Relaxed structures: Fm-3m Ni(110) on Pnma FeB(110)

3 cells of Ni(110) on 1 of FeB(110), with [1-1-2] along [001]; the film is strained by +3.3% and −4.3% in the plane and +0.5% along its normal. The learned potential PET-MAD placed the film on the substrate, for up to three pairs of terminations. DFT then relaxed up to 6 Å on each side of the interface, with the rest of the substrate held and the rest of the film rigid, and the same atoms of each slab alone.

The interface (18 B, 18 Fe and 30 Ni atoms), relaxed in r2SCAN+rVV10:
66
Lattice="4.0674 0 0 0 6.2049 0 0 0 38.4" pbc="T T F"
Fe 0.484 1.247 7.422
B 2.499 0.554 7.791
B 0.466 3.312 7.975
Fe 2.518 2.619 8.343
Fe 1.55 5.035 8.709
B 3.602 4.342 9.078
B 1.568 0.894 9.261
Fe 3.583 0.202 9.63
Fe 0.484 2.617 9.996
B 2.499 1.924 10.365
B 0.466 4.682 10.548
Fe 2.518 3.989 10.917
Fe 1.55 0.2 11.283
B 3.602 5.712 11.652
B 1.568 2.265 11.835
Fe 3.583 1.572 12.204
Fe 0.484 3.987 12.57
B 2.499 3.295 12.938
B 0.466 6.052 13.122
Fe 2.518 5.359 13.491
Fe 1.537 1.574 13.859
B 3.588 0.884 14.234
B 1.556 3.641 14.415
Fe 3.563 2.953 14.792
Fe 0.466 5.359 15.153
B 2.468 4.675 15.529
B 0.452 1.237 15.702
Fe 2.497 0.535 16.073
Fe 1.532 2.947 16.48
B 3.59 2.27 16.828
B 1.52 5.013 17.025
Fe 3.554 4.334 17.334
Fe 0.463 0.534 17.679
B 2.447 6.025 18.106
B 0.422 2.68 18.321
Fe 2.505 1.884 18.593
Ni 1.484 4.289 18.953
Ni 3.34 5.809 19.768
Ni 0.538 1.647 19.945
Ni 3.858 3.737 20.842
Ni 1.265 5.749 21.006
Ni 2.56 1.629 21.078
Ni 1.854 3.7 22.16
Ni 3.272 5.752 22.223
Ni 0.521 1.654 22.294
Ni 3.896 3.719 23.431
Ni 2.554 1.651 23.513
Ni 1.217 5.776 23.474
Ni 0.521 1.66 24.726
Ni 1.868 3.722 24.692
Ni 3.24 5.782 24.713
Ni 2.554 1.652 25.948
Ni 3.91 3.72 25.948
Ni 1.199 5.789 25.948
Ni 0.521 1.652 27.181
Ni 1.877 3.72 27.181
Ni 3.232 5.789 27.181
Ni 2.554 1.652 28.414
Ni 3.91 3.72 28.414
Ni 1.199 5.789 28.414
Ni 0.521 1.652 29.648
Ni 1.877 3.72 29.648
Ni 3.232 5.789 29.648
Ni 2.554 1.652 30.881
Ni 3.91 3.72 30.881
Ni 1.199 5.789 30.881

The slab of Pnma FeB(110) alone (18 B and 18 Fe atoms), relaxed in r2SCAN+rVV10:
36
Lattice="4.0674 0 0 0 6.2049 0 0 0 25.6" pbc="T T F"
Fe 0.484 1.247 7.192
B 2.499 0.554 7.561
B 0.466 3.312 7.744
Fe 2.518 2.619 8.113
Fe 1.55 5.035 8.479
B 3.602 4.342 8.848
B 1.568 0.894 9.031
Fe 3.583 0.202 9.4
Fe 0.484 2.617 9.766
B 2.499 1.924 10.134
B 0.466 4.682 10.318
Fe 2.518 3.989 10.687
Fe 1.55 0.2 11.053
B 3.602 5.712 11.421
B 1.568 2.265 11.605
Fe 3.583 1.572 11.974
Fe 0.484 3.987 12.339
B 2.499 3.295 12.708
B 0.466 6.052 12.892
Fe 2.518 5.359 13.261
Fe 1.54 1.579 13.614
B 3.598 0.88 13.985
B 1.567 3.65 14.179
Fe 3.575 2.957 14.551
Fe 0.486 5.352 14.933
B 2.477 4.671 15.314
B 0.462 1.22 15.442
Fe 2.496 0.54 15.786
Fe 1.55 2.935 16.222
B 3.601 2.248 16.554
B 1.606 4.966 16.901
Fe 3.628 4.28 17.113
Fe 0.489 0.489 17.428
B 2.56 6.028 17.852
B 0.447 2.487 18.027
Fe 2.467 1.823 18.238

The strained slab of Fm-3m Ni(110) alone (30 Ni atoms), relaxed in r2SCAN+rVV10:
30
Lattice="4.0674 0 0 0 6.2049 0 0 0 25.6" pbc="T T F"
Ni 0.462 1.702 7.305
Ni 1.818 3.77 7.305
Ni 3.174 5.839 7.305
Ni 2.491 1.71 8.438
Ni 3.847 3.779 8.438
Ni 1.136 5.847 8.438
Ni 0.462 1.711 9.705
Ni 1.818 3.779 9.705
Ni 3.174 5.848 9.705
Ni 2.498 1.705 10.948
Ni 3.854 3.773 10.948
Ni 1.143 5.842 10.948
Ni 0.461 1.703 12.168
Ni 1.817 3.772 12.168
Ni 3.173 5.84 12.168
Ni 2.494 1.706 13.417
Ni 3.85 3.774 13.417
Ni 1.139 5.842 13.417
Ni 0.461 1.706 14.65
Ni 1.816 3.774 14.65
Ni 3.172 5.842 14.65
Ni 2.494 1.706 15.883
Ni 3.85 3.774 15.883
Ni 1.139 5.842 15.883
Ni 0.461 1.706 17.116
Ni 1.816 3.774 17.116
Ni 3.172 5.842 17.116
Ni 2.494 1.706 18.349
Ni 3.85 3.774 18.349
Ni 1.139 5.842 18.349

The interface (18 B, 18 Fe and 30 Ni atoms), relaxed in r2SCAN+rVV10:
66
Lattice="4.0674 0 0 0 6.2049 0 0 0 38.4" pbc="T T F"
B 0.466 3.312 7.36
Fe 2.518 2.619 7.729
Fe 1.55 5.035 8.095
B 3.602 4.342 8.463
B 1.568 0.894 8.647
Fe 3.583 0.202 9.016
Fe 0.484 2.617 9.382
B 2.499 1.924 9.75
B 0.466 4.682 9.934
Fe 2.518 3.989 10.303
Fe 1.55 0.2 10.668
B 3.602 5.712 11.037
B 1.568 2.265 11.221
Fe 3.583 1.572 11.59
Fe 0.484 3.987 11.955
B 2.499 3.295 12.324
B 0.466 6.052 12.508
Fe 2.518 5.359 12.877
Fe 1.55 1.57 13.242
B 3.602 0.877 13.611
B 1.585 3.648 13.793
Fe 3.593 2.957 14.152
Fe 0.505 5.371 14.533
B 2.526 4.682 14.905
B 0.5 1.239 15.064
Fe 2.555 0.542 15.467
Fe 1.571 2.961 15.8
B 3.632 2.273 16.167
B 1.611 5.043 16.383
Fe 3.633 4.334 16.722
Fe 0.559 0.566 17.068
B 0.49 2.61 17.629
B 2.512 6.069 17.561
Fe 2.552 1.936 17.952
Fe 1.632 4.249 18.322
B 3.549 3.611 18.884
Ni 3.766 5.507 18.963
Ni 0.6 2.22 19.54
Ni 1.805 0.268 19.587
Ni 2.614 2.64 20.61
Ni 1.07 4.509 20.722
Ni 3.849 0.494 20.913
Ni 1.825 0.481 22.023
Ni 0.521 2.557 22.004
Ni 3.148 4.626 21.987
Ni 2.536 2.565 23.206
Ni 1.135 4.631 23.221
Ni 3.866 0.497 23.284
Ni 1.835 0.503 24.486
Ni 0.491 2.58 24.463
Ni 3.183 4.631 24.468
Ni 3.871 0.504 25.711
Ni 2.515 2.573 25.711
Ni 1.159 4.641 25.711
Ni 1.837 0.504 26.945
Ni 0.481 2.573 26.945
Ni 3.193 4.641 26.945
Ni 3.871 0.504 28.178
Ni 2.515 2.573 28.178
Ni 1.159 4.641 28.178
Ni 1.837 0.504 29.411
Ni 0.481 2.573 29.411
Ni 3.193 4.641 29.411
Ni 3.871 0.504 30.644
Ni 2.515 2.573 30.644
Ni 1.159 4.641 30.644

The slab of Pnma FeB(110) alone (18 B and 18 Fe atoms), relaxed in r2SCAN+rVV10:
36
Lattice="4.0674 0 0 0 6.2049 0 0 0 25.6" pbc="T T F"
B 0.466 3.312 7.101
Fe 2.518 2.619 7.47
Fe 1.55 5.035 7.835
B 3.602 4.342 8.204
B 1.568 0.894 8.388
Fe 3.583 0.202 8.757
Fe 0.484 2.617 9.122
B 2.499 1.924 9.491
B 0.466 4.682 9.675
Fe 2.518 3.989 10.043
Fe 1.55 0.2 10.409
B 3.602 5.712 10.778
B 1.568 2.265 10.962
Fe 3.583 1.572 11.33
Fe 0.484 3.987 11.696
B 2.499 3.295 12.065
B 0.466 6.052 12.248
Fe 2.518 5.359 12.617
Fe 1.55 1.57 12.983
B 3.602 0.877 13.352
B 1.562 3.635 13.536
Fe 3.572 2.942 13.913
Fe 0.487 5.359 14.258
B 2.499 4.67 14.637
B 0.483 1.218 14.819
Fe 2.521 0.534 15.17
Fe 1.541 2.943 15.56
B 3.632 2.241 15.938
B 1.571 5.045 16.109
Fe 3.596 4.343 16.458
Fe 0.49 0.505 16.815
B 2.513 6.059 17.254
Fe 2.488 1.9 17.596
B 0.462 2.485 17.59
Fe 1.552 4.227 18.03
B 3.486 3.553 18.377
